Relaxed structures from a DFT study of an O vacancy near the interface of amorphous Al2O3 on amorphous InGaZnO4

They can include metastable forms and reference structures, such as a clean host or a free molecule. Learned potentials proposed many of the starting structures, and made any amorphous part.

A reaction's end (Al52Ga20HIn20O157Zn20, charge +1), relaxed in r2SCAN:
270
Lattice="11 0 0 0 11 0 0 0 25.6374" pbc="T T T"
Ga 8.296 3.672 0.277
O 7.566 9.451 0.278
O 0.388 9.915 0.337
In 2.537 3.867 0.427
Zn 6.826 0.208 0.553
O 5.69 7.103 0.625
Zn 3.639 0.544 0.736
O 8.961 5.277 0.994
In 3.537 7.249 1.035
O 5.884 3.182 1.15
Ga 5.725 5.211 1.056
In 10.927 6.119 1.066
O 1.425 7.691 1.131
In 9.449 9.125 1.059
O 3.862 5.221 1.323
O 3.066 2.204 1.645
O 9.054 2.639 1.625
Zn 10.943 2.898 1.68
O 0.387 0.997 1.797
Zn 1.757 9.627 1.864
O 5.404 0.278 2.022
O 0.892 4.493 2.142
O 9.632 7.449 2.441
Ga 5.742 2.021 2.511
O 8.859 10.466 2.613
O 6.415 5.54 2.847
Zn 8.447 5.67 2.851
O 4.288 7.646 2.995
Ga 10.43 0.244 3.169
In 4.108 9.82 3.256
Ga 2.856 2.149 3.432
Zn 8.789 2.743 3.54
O 0.495 9.676 3.499
O 7.123 1.825 3.7
O 1.145 6.717 3.683
Ga 10.738 7.88 3.817
O 4.622 2.644 3.878
Ga 1.32 4.88 3.935
Zn 5.041 4.67 3.989
H 2.037 0.088 4.106
O 9.276 4.47 4.219
In 6.078 7.369 4.22
O 5.943 9.45 4.231
O 2.878 0.505 4.344
O 1.545 3.014 4.301
Zn 2.979 7.051 4.315
In 7.48 10.817 4.303
O 3.221 5.109 4.525
O 10.063 1.398 4.566
O 7.924 6.95 5.053
O 2.995 8.816 5.108
Zn 1.214 9.392 5.397
Ga 5.701 2.357 5.523
O 6.227 4.141 5.488
Zn 0.057 2.92 5.63
O 10.703 8.075 5.633
O 8.815 10.059 5.711
O 0.825 4.914 5.864
In 8.261 5.005 5.937
O 6.661 0.899 6.021
O 5.044 6.804 6.032
In 2.747 4.027 6.353
O 4.105 2.304 6.54
In 8.714 8.214 6.704
In 9.818 0.533 6.76
Zn 0.328 6.543 6.755
O 0.857 10.681 6.806
In 3.986 8.332 6.923
Zn 2.716 0.868 6.97
O 1.452 2.502 7.12
O 9.683 2.647 7.062
O 4.178 10.406 7.321
Zn 5.624 5.408 7.365
O 9.445 6.272 7.355
O 1.746 7.742 7.595
O 7.407 4.487 7.787
O 6.966 8.79 7.795
In 6.403 10.846 7.779
O 3.967 4.503 7.974
Ga 0.823 9.329 8.107
O 8.429 0.428 8.384
In 8.036 2.602 8.536
Ga 4.342 2.712 8.511
O 10.092 8.903 8.512
O 6.024 1.92 8.627
In 0.232 3.079 8.758
Zn 8.536 5.553 9.007
O 4.176 8.333 9.045
O 3.284 1.179 9.053
Ga 3.858 10.238 9.228
O 10.919 1.069 9.345
O 5.879 6.124 9.252
O 1.961 9.78 9.484
O 9.449 3.87 9.634
Zn 2.276 7.548 9.555
In 6.283 8.155 9.678
O 5.647 10.434 9.874
Zn 1.624 0.626 10.037
O 1.656 3.921 10.002
Ga 9.954 7.927 10.114
O 8.288 7.082 10.213
In 9.36 0.218 10.412
O 4.501 3.419 10.36
Ga 4.691 5.284 10.352
O 0.469 6.947 10.367
Zn 5.99 1.402 10.558
O 7.926 1.752 10.643
O 3.191 6.393 10.773
Ga 2.849 3.047 11.195
O 9.731 9.376 11.282
In 1.181 5.36 11.612
O 2.169 1.422 11.66
In 9.158 3.049 11.702
O 3.423 9.35 11.826
O 5.421 5.92 12.02
Zn 7.492 6.37 11.982
Ga 4.223 7.509 11.982
O 5.923 8.461 11.961
O 5.181 1.241 12.263
O 10.981 3.666 12.285
Zn 5.037 10.335 12.342
O 10.087 1.019 12.429
O 8.123 4.659 12.449
O 2.804 4.243 12.562
Ga 0.881 1.25 12.938
Ga 9.807 8.954 13.088
O 8.31 7.791 13.237
Ga 2.289 9.126 13.288
Zn 4.345 4.888 13.441
O 0.543 8.287 13.398
O 3.242 7.354 13.502
O 0.533 5.634 13.633
Ga 5.952 2.035 13.686
O 7.819 2.207 13.731
Ga 6.696 8.466 13.792
O 1.494 10.758 13.844
O 5.882 3.84 14.008
Al 0.049 4.005 14.09
Al 7.736 4.104 14.076
O 6.262 10.222 14.058
O 0.782 2.384 14.344
Al 0.635 7.004 14.641
O 9.518 10.017 14.553
In 9.32 1.131 14.784
O 9.409 3.812 14.859
O 7.454 5.618 15.05
O 3.086 9.255 15.082
O 5.724 7.635 15.223
O 4.122 5.712 15.335
Al 3.628 7.53 15.315
O 5.34 1.475 15.377
O 10.195 7.287 15.602
Al 1.911 10.466 15.591
O 1.964 6.785 15.732
Al 6.193 10.951 15.672
O 3.055 3.398 15.774
Al 5.817 5.734 15.837
O 0.671 4.263 15.997
Al 9.817 9.032 16.032
Al 1.382 2.513 16.065
Al 2.449 5.055 16.057
Al 8.637 6.532 16.054
O 7.841 0.335 16.216
O 2.233 1.002 16.288
O 8.174 8.301 16.33
Al 4.591 2.787 16.392
O 0.454 9.706 16.362
O 10.507 1.888 16.516
Al 9.79 3.59 16.682
O 5.732 4.137 16.774
O 5.524 9.776 16.791
Al 6.511 8.253 16.936
O 8.061 2.836 17.245
O 8.931 5.176 17.192
O 3.952 7.684 17.278
O 6.66 6.426 17.367
Al 7.271 4.356 17.622
O 2.729 10.19 17.715
Al 7.899 1.173 17.776
O 2.51 5.218 17.83
Al 4.182 9.329 17.845
O 4.287 1.96 17.908
O 1.535 2.601 18.04
Al 2.631 1.069 18.13
Al 0.986 9.61 18.075
Al 2.725 6.886 18.317
O 10.324 3.544 18.497
O 1.375 7.969 18.549
O 6.48 0.551 18.634
Al 10.879 1.809 18.635
O 10.197 9.123 18.575
Al 1.163 4.318 18.655
O 6.747 8.528 18.713
O 0.861 0.229 18.834
O 9.311 0.845 18.777
O 0.135 5.77 18.909
Al 9.466 5.078 19.216
Al 7.214 6.819 19.151
O 7.476 4.776 19.328
O 8.953 6.864 19.331
Al 10.706 7.468 19.283
Al 5.117 1.542 19.451
O 4.554 9.364 19.634
Al 9.489 10.329 19.666
Al 6.383 9.996 19.785
O 3.341 0.92 19.876
O 3.461 6.756 19.928
O 1.902 4.246 20.34
O 0.452 1.935 20.448
O 6.007 2.826 20.419
O 5.959 6.418 20.352
O 7.996 10.177 20.504
Al 0.973 0.221 20.728
Al 4.844 7.784 20.738
Al 6.168 4.646 20.772
O 2.066 9.775 20.85
O 5.576 0.381 20.873
O 9.778 4.731 20.945
Al 3.748 10.501 20.92
Al 2.961 5.492 21.047
O 0.112 7.502 21.018
O 10.442 10.401 21.109
Al 1.324 3.002 21.473
O 6.193 8.804 21.477
O 4.392 4.591 21.613
Al 6.62 1.681 21.779
Al 0.064 5.794 21.818
Al 1.677 8.184 21.776
O 3.612 8.23 22.017
Al 7.615 9.611 22.128
O 8.296 2.323 22.223
O 1.833 6.283 22.152
O 7.213 4.856 22.284
Al 8.887 4.167 22.376
O 2.714 2.451 22.496
O 1.018 0.486 22.561
O 0.446 3.967 22.626
O 3.864 10.914 22.731
Al 4.16 3.38 22.883
Al 10.633 10.247 22.89
O 7.025 0.107 22.996
O 9.077 9.07 22.996
O 5.646 2.442 23.077
O 9.816 5.933 23.12
Al 2.498 0.855 23.332
O 0.809 8.879 23.3
O 5.042 6.431 23.602
Al 4.176 7.909 23.634
Al 6.597 5.745 23.696
Al 5.365 10.802 23.664
Al 8.714 1.665 23.843
Al 9.293 7.459 23.769
O 10.025 0.496 24.235
O 9.33 3.492 24.188
O 7.599 7.144 24.21
Al 0.102 3.914 24.313
O 5.394 9.118 24.257
O 4.067 3.471 24.652
O 2.883 8.071 24.807
O 2.218 0.534 25.019
Al 5.732 2.656 24.958
O 6.69 4.548 25.049
Al 1.084 8.427 25.035
O 5.173 0.829 25.1
O 7.51 1.915 25.15
O 1.019 5.145 25.162
O 10.291 7.71 25.228
Al 6.567 8.184 25.221
O 0.624 2.578 25.362
Al 0.497 0.739 25.571

A reaction's end (Al52Ga20HIn20O157Zn20, charge +1), relaxed in r2SCAN:
270
Lattice="11 0 0 0 11 0 0 0 25.6374" pbc="T T T"
Ga 8.312 3.708 0.309
O 7.574 9.473 0.322
O 0.343 9.89 0.346
In 2.554 3.882 0.484
Zn 6.838 0.232 0.612
O 5.649 7.166 0.637
Zn 3.638 0.539 0.798
O 1.492 7.597 0.935
Ga 5.729 5.24 1.09
O 8.941 5.308 1.067
In 10.934 6.092 1.124
O 5.872 3.2 1.176
In 3.564 7.326 1.169
In 9.426 9.095 1.161
O 3.866 5.278 1.327
O 9.105 2.636 1.598
O 3.072 2.196 1.681
Zn 10.995 2.863 1.673
O 0.422 0.965 1.768
Zn 1.807 9.756 1.844
O 5.406 0.285 2.058
O 0.933 4.457 2.147
Ga 5.734 2.038 2.543
O 9.738 7.462 2.52
O 8.872 10.503 2.631
O 6.411 5.571 2.86
Zn 8.469 5.749 2.955
O 4.317 7.718 3.08
Ga 10.464 0.257 3.166
O 0.521 9.673 3.435
In 4.193 9.887 3.402
Ga 2.859 2.001 3.488
Zn 8.815 2.754 3.516
O 1.209 6.709 3.606
O 7.149 1.841 3.69
O 4.623 2.654 3.905
Ga 1.385 4.861 3.934
Ga 10.864 7.925 3.926
Zn 5.059 4.672 4.013
O 9.3 4.454 4.234
O 2.939 0.385 4.318
O 1.609 2.996 4.325
In 6.102 7.382 4.285
O 6.053 9.459 4.279
Zn 2.976 7.077 4.386
In 7.553 10.865 4.356
O 10.089 1.41 4.544
O 3.252 5.14 4.558
O 7.969 6.903 5.02
Zn 1.62 10.097 5.043
O 3.039 8.809 5.171
Ga 5.7 2.36 5.536
O 6.243 4.14 5.505
Zn 0.077 2.897 5.615
O 10.736 8.067 5.714
O 0.838 4.893 5.828
O 8.867 10.084 5.755
O 6.687 0.926 6.044
In 8.292 4.968 5.96
O 5.09 6.799 6.079
In 2.761 4.019 6.362
O 4.119 2.303 6.568
Zn 0.342 6.503 6.732
In 8.771 8.198 6.688
O 0.93 10.698 6.755
In 9.887 0.505 6.855
Zn 2.756 0.874 7.025
In 3.976 8.284 6.979
O 1.464 2.508 7.137
O 9.698 2.626 7.068
O 4.229 10.376 7.349
Zn 5.649 5.382 7.378
O 9.458 6.228 7.368
O 1.829 7.607 7.602
O 7.417 4.459 7.802
O 7.019 8.775 7.797
In 6.415 10.822 7.776
Ga 0.883 9.208 7.877
O 3.98 4.499 7.994
O 8.424 0.407 8.413
In 8.04 2.579 8.537
Ga 4.356 2.705 8.526
O 10.162 8.881 8.456
O 6.028 1.9 8.639
In 0.234 3.079 8.759
Zn 8.54 5.541 9.017
O 3.293 1.161 9.068
O 4.213 8.308 9.093
Ga 3.874 10.208 9.245
O 10.903 1.055 9.303
O 5.909 6.097 9.272
O 1.961 9.729 9.348
O 9.452 3.856 9.643
Zn 2.256 7.564 9.586
In 6.319 8.136 9.668
O 5.661 10.421 9.909
Zn 1.601 0.539 9.98
O 1.657 3.912 10.004
Ga 9.986 7.938 10.069
O 8.314 7.088 10.21
Ga 4.683 5.271 10.339
In 9.357 0.22 10.418
O 4.5 3.403 10.371
O 0.472 6.938 10.387
Zn 5.991 1.396 10.564
O 7.922 1.753 10.656
O 3.181 6.371 10.779
Ga 2.84 3.007 11.18
O 9.743 9.37 11.26
O 2.118 1.386 11.603
In 1.191 5.34 11.609
In 9.154 3.055 11.696
O 3.408 9.342 11.796
O 5.413 5.906 12.019
Zn 7.494 6.365 11.968
Ga 4.22 7.494 11.968
O 5.917 8.444 11.97
O 5.165 1.232 12.267
O 10.98 3.65 12.291
Zn 5.052 10.319 12.285
O 10.073 1.01 12.428
O 8.119 4.657 12.457
O 2.797 4.191 12.566
Ga 0.869 1.248 12.918
Ga 9.803 8.941 13.063
O 8.306 7.783 13.234
Ga 2.29 9.125 13.274
Zn 4.341 4.862 13.419
O 0.541 8.284 13.394
O 3.239 7.363 13.495
O 0.548 5.617 13.635
Ga 5.943 2.022 13.687
O 7.81 2.2 13.742
Ga 6.688 8.459 13.786
O 1.491 10.757 13.829
O 5.874 3.828 14.017
Al 0.044 3.994 14.091
Al 7.727 4.092 14.078
O 6.264 10.215 14.053
O 0.751 2.356 14.35
O 9.51 10.008 14.531
Al 0.635 6.998 14.63
In 9.323 1.124 14.771
O 9.403 3.81 14.863
O 7.445 5.606 15.055
O 3.07 9.251 15.088
O 5.717 7.626 15.225
O 4.109 5.703 15.324
Al 3.618 7.524 15.306
O 5.336 1.465 15.384
O 10.191 7.279 15.587
Al 1.888 10.463 15.573
O 1.957 6.779 15.733
Al 6.196 10.942 15.664
O 3.044 3.382 15.775
Al 5.803 5.721 15.829
O 0.665 4.25 15.996
Al 2.442 5.045 16.048
Al 8.637 6.521 16.043
Al 9.806 9.024 16.004
Al 1.369 2.502 16.067
O 7.843 0.327 16.216
O 2.216 0.989 16.295
O 8.17 8.288 16.333
Al 4.582 2.776 16.392
O 0.435 9.706 16.36
O 10.495 1.883 16.532
Al 9.778 3.586 16.684
O 5.717 4.13 16.779
O 5.523 9.772 16.79
Al 6.5 8.239 16.929
O 8.05 2.84 17.248
O 8.925 5.176 17.196
O 3.942 7.68 17.275
O 6.644 6.413 17.371
Al 7.258 4.362 17.621
O 2.716 10.189 17.736
Al 7.894 1.175 17.77
O 2.499 5.209 17.824
Al 4.169 9.329 17.826
O 4.273 1.954 17.913
O 1.526 2.595 18.048
Al 2.618 1.063 18.136
Al 0.969 9.61 18.072
Al 2.707 6.881 18.301
O 10.315 3.543 18.504
O 1.361 7.967 18.544
O 6.472 0.558 18.635
Al 10.866 1.806 18.634
O 10.189 9.122 18.587
Al 1.156 4.314 18.656
O 6.728 8.519 18.713
O 0.845 0.226 18.845
O 9.294 0.846 18.789
O 0.128 5.766 18.915
Al 7.207 6.809 19.145
Al 9.457 5.073 19.22
O 7.465 4.773 19.333
O 8.943 6.86 19.331
Al 10.694 7.465 19.277
Al 5.103 1.545 19.456
O 4.547 9.372 19.622
Al 9.474 10.325 19.667
Al 6.373 10.008 19.761
O 3.33 0.921 19.89
O 3.445 6.751 19.917
O 1.898 4.252 20.347
O 5.944 6.415 20.344
O 5.99 2.833 20.43
O 0.443 1.938 20.46
O 7.977 10.151 20.498
Al 0.956 0.224 20.735
Al 4.832 7.788 20.684
Al 6.157 4.652 20.78
O 5.572 0.38 20.877
O 2.051 9.778 20.863
Al 3.741 10.498 20.924
O 9.76 4.735 20.954
O 0.098 7.501 21.014
Al 2.951 5.5 21.057
O 10.419 10.409 21.116
Al 1.31 3.014 21.477
O 6.161 8.787 21.504
O 4.38 4.6 21.642
Al 6.622 1.699 21.778
Al 0.043 5.801 21.825
Al 1.652 8.183 21.762
O 3.607 8.236 21.978
Al 7.587 9.61 22.126
O 8.28 2.363 22.244
O 1.822 6.301 22.164
O 7.179 4.874 22.309
Al 8.871 4.204 22.402
O 2.695 2.452 22.513
O 1.007 0.468 22.574
O 0.44 3.987 22.631
O 3.864 10.909 22.748
Al 4.146 3.376 22.903
Al 10.595 10.249 22.89
O 7.048 0.14 22.982
O 9.044 9.07 22.998
O 5.617 2.403 23.093
O 9.772 5.951 23.109
Al 2.486 0.856 23.334
O 0.76 8.851 23.305
Al 4.295 7.994 23.54
Al 6.556 5.759 23.723
O 4.992 6.452 23.651
Al 5.392 10.896 23.664
Al 9.242 7.463 23.782
Al 8.697 1.682 23.858
O 10.006 0.497 24.227
O 9.336 3.505 24.214
O 7.553 7.161 24.229
O 5.453 9.184 24.235
Al 0.12 3.873 24.323
O 4.064 3.481 24.671
O 2.962 8.451 24.736
H 3.061 9.42 24.834
O 2.229 0.417 25.009
Al 5.723 2.668 24.999
Al 0.921 8.423 25.042
O 5.167 0.843 25.141
O 6.681 4.578 25.079
O 7.497 1.936 25.168
O 0.996 5.111 25.186
O 0.672 2.522 25.324
O 10.212 7.699 25.259
Al 6.571 8.231 25.256
Al 0.489 0.706 25.552

A reaction's end (Al52Ga20HIn20O157Zn20, charge +1), relaxed in r2SCAN:
270
Lattice="11 0 0 0 11 0 0 0 25.6374" pbc="T T T"
Ga 8.273 3.709 0.23
O 7.725 9.588 0.275
O 0.363 9.928 0.294
In 2.549 3.859 0.503
O 5.762 7.228 0.671
Zn 3.352 0.438 0.767
H 5.598 0.373 0.953
Zn 7.884 0.588 1.03
In 3.602 7.317 0.991
O 5.886 3.249 1.141
O 9.128 5.122 1.131
Ga 5.755 5.3 1.056
O 1.486 7.752 1.136
In 9.52 9.039 1.083
In 0.038 6.125 1.179
O 3.89 5.287 1.299
O 8.9 2.445 1.557
Zn 10.825 2.907 1.622
O 0.355 1.016 1.733
O 3.116 2.15 1.689
Zn 1.736 9.687 1.809
O 5.986 0.388 1.883
O 0.925 4.382 2.162
Ga 5.81 2.129 2.528
O 9.684 7.46 2.506
O 8.87 10.584 2.549
O 6.412 5.579 2.857
Zn 8.462 5.744 2.906
O 4.251 7.713 2.984
Ga 10.486 0.277 3.157
O 0.479 9.667 3.425
In 4.087 9.849 3.364
Ga 2.861 1.972 3.491
Zn 8.835 2.758 3.544
O 1.096 6.637 3.606
O 7.141 1.897 3.78
O 4.634 2.615 3.875
Ga 10.802 7.908 3.924
Zn 5.025 4.683 3.998
Ga 1.333 4.799 3.953
O 6.002 9.503 4.149
O 9.275 4.475 4.212
In 6.064 7.407 4.209
Zn 2.909 7.047 4.254
O 2.912 0.368 4.357
O 1.633 2.955 4.373
In 7.534 10.876 4.379
O 10.084 1.433 4.509
O 3.213 5.127 4.528
O 7.93 6.951 5
O 2.995 8.762 5.103
Zn 1.576 10.06 5.052
Ga 5.711 2.354 5.519
O 6.206 4.152 5.49
Zn 0.087 2.815 5.654
O 10.719 8.065 5.708
O 8.88 10.095 5.736
O 0.807 4.848 5.846
In 8.245 5.005 5.925
O 5.088 6.8 6.026
O 6.647 0.89 6.056
In 2.747 3.994 6.347
O 4.122 2.294 6.548
Zn 0.317 6.482 6.711
In 8.746 8.199 6.678
O 0.919 10.667 6.761
In 3.938 8.25 6.931
In 9.888 0.442 6.969
Zn 2.771 0.851 6.992
O 9.694 2.56 7.088
O 1.469 2.476 7.158
O 9.428 6.23 7.342
O 4.19 10.339 7.32
Zn 5.626 5.376 7.353
O 1.815 7.583 7.58
O 7.409 4.444 7.772
O 7 8.767 7.78
In 6.379 10.808 7.794
Ga 0.878 9.179 7.886
O 3.964 4.489 7.972
O 10.146 8.879 8.444
O 8.381 0.374 8.455
In 8.024 2.57 8.537
Ga 4.339 2.695 8.514
O 6.013 1.893 8.639
In 0.223 3.059 8.768
O 3.288 1.136 9.048
Zn 8.52 5.532 8.998
O 4.198 8.279 9.053
Ga 3.851 10.175 9.227
O 10.879 1.012 9.276
O 5.899 6.076 9.252
O 1.947 9.705 9.354
O 9.438 3.849 9.634
Zn 2.255 7.533 9.57
In 6.3 8.117 9.652
O 5.635 10.4 9.889
Zn 1.593 0.531 9.961
O 1.644 3.906 10.001
Ga 9.972 7.936 10.067
O 8.301 7.082 10.193
Ga 4.681 5.26 10.343
O 4.483 3.393 10.357
O 0.46 6.928 10.363
In 9.339 0.222 10.454
Zn 5.972 1.388 10.562
O 7.905 1.761 10.664
O 3.179 6.364 10.778
Ga 2.827 3.006 11.18
O 9.739 9.361 11.264
O 2.097 1.384 11.585
In 1.182 5.34 11.607
In 9.139 3.062 11.704
O 3.408 9.336 11.791
O 5.411 5.899 12.012
Zn 7.49 6.375 11.97
Ga 4.22 7.487 11.971
O 5.917 8.438 11.97
O 5.164 1.223 12.269
O 10.968 3.655 12.288
Zn 5.043 10.31 12.306
O 10.073 1.01 12.42
O 8.113 4.669 12.461
O 2.797 4.193 12.56
Ga 0.868 1.241 12.923
Ga 9.805 8.94 13.073
O 8.305 7.788 13.234
Ga 2.293 9.123 13.276
Zn 4.335 4.861 13.434
O 0.545 8.284 13.39
O 3.244 7.359 13.497
O 0.544 5.622 13.627
Ga 5.948 2.019 13.687
O 7.816 2.203 13.739
Ga 6.688 8.46 13.797
O 1.5 10.758 13.831
O 5.874 3.825 14.01
Al 0.043 3.999 14.092
Al 7.724 4.101 14.085
O 6.261 10.217 14.059
O 0.761 2.364 14.342
O 9.518 10.012 14.539
Al 0.638 6.998 14.629
In 9.317 1.127 14.791
O 9.401 3.82 14.865
O 7.441 5.615 15.06
O 3.084 9.255 15.078
O 5.72 7.635 15.235
O 4.117 5.709 15.33
Al 3.625 7.53 15.315
O 5.337 1.47 15.385
O 10.195 7.28 15.585
Al 1.906 10.464 15.581
O 1.962 6.785 15.727
Al 6.191 10.945 15.673
O 3.05 3.393 15.776
Al 5.807 5.738 15.85
O 0.67 4.26 15.988
Al 8.64 6.525 16.046
Al 9.817 9.025 16.016
Al 1.375 2.511 16.064
Al 2.446 5.054 16.057
O 7.838 0.333 16.223
O 2.222 0.998 16.291
O 8.177 8.292 16.331
Al 4.587 2.784 16.397
O 0.45 9.704 16.358
O 10.499 1.893 16.523
Al 9.779 3.594 16.688
O 5.723 4.138 16.785
O 5.527 9.775 16.802
Al 6.516 8.254 16.946
O 8.924 5.182 17.2
O 8.052 2.842 17.253
O 3.947 7.685 17.285
O 6.647 6.427 17.385
Al 7.262 4.363 17.636
O 2.728 10.188 17.722
Al 7.894 1.178 17.781
O 2.504 5.222 17.832
O 4.276 1.958 17.915
Al 4.182 9.33 17.852
O 1.531 2.606 18.041
Al 2.622 1.065 18.136
Al 0.981 9.611 18.073
Al 2.724 6.888 18.327
O 10.318 3.55 18.503
O 6.476 0.566 18.65
Al 10.874 1.815 18.635
O 1.371 7.971 18.553
O 10.194 9.126 18.581
Al 1.165 4.321 18.666
O 6.765 8.539 18.723
O 0.864 0.236 18.829
O 9.308 0.846 18.778
O 0.133 5.77 18.924
Al 9.463 5.077 19.232
Al 7.215 6.824 19.162
O 7.469 4.773 19.348
O 8.952 6.862 19.345
Al 10.704 7.471 19.291
Al 5.099 1.546 19.461
O 4.564 9.368 19.64
Al 9.48 10.331 19.668
Al 6.389 10.004 19.797
O 3.335 0.914 19.892
O 3.458 6.764 19.943
O 0.456 1.951 20.448
O 1.909 4.259 20.351
O 5.955 6.427 20.359
O 5.959 2.844 20.453
O 7.995 10.203 20.531
Al 0.983 0.232 20.716
Al 4.848 7.797 20.743
Al 6.154 4.666 20.802
O 5.57 0.383 20.885
O 2.074 9.784 20.862
O 9.771 4.736 20.966
O 0.113 7.509 21.024
Al 3.764 10.497 20.953
Al 2.962 5.505 21.07
O 10.451 10.408 21.094
Al 1.318 3.019 21.484
O 6.204 8.808 21.491
O 4.391 4.615 21.662
Al 6.575 1.691 21.787
Al 0.067 5.805 21.829
Al 1.684 8.193 21.778
O 3.633 8.265 22.021
O 8.242 2.364 22.195
O 1.837 6.31 22.166
Al 7.607 9.634 22.157
O 7.188 4.897 22.325
Al 8.855 4.194 22.389
O 1.009 0.5 22.545
O 2.714 2.468 22.5
O 0.475 4.009 22.644
O 3.889 10.928 22.774
Al 4.152 3.396 22.924
Al 10.632 10.255 22.87
O 7.043 0.156 23.032
O 9.095 9.098 22.997
O 5.591 2.371 23.138
O 9.819 5.953 23.134
Al 2.495 0.868 23.305
O 0.806 8.888 23.294
O 5.048 6.484 23.645
Al 4.232 7.989 23.638
Al 6.619 5.841 23.735
Al 8.627 1.647 23.784
Al 9.326 7.491 23.785
Al 5.378 10.886 23.778
O 9.98 0.532 24.21
O 9.307 3.523 24.165
O 7.628 7.24 24.245
Al 0.085 3.982 24.326
O 5.451 9.183 24.287
O 4.061 3.494 24.692
O 2.916 8.153 24.794
O 2.112 0.584 24.965
Al 5.64 2.564 25.037
Al 1.103 8.436 25.02
O 7.465 1.952 25.118
O 6.769 4.707 25.123
O 5 0.827 25.243
O 1.051 5.162 25.214
O 10.352 7.659 25.244
Al 6.658 8.338 25.287
O 0.546 2.618 25.368
Al 0.412 0.772 25.507
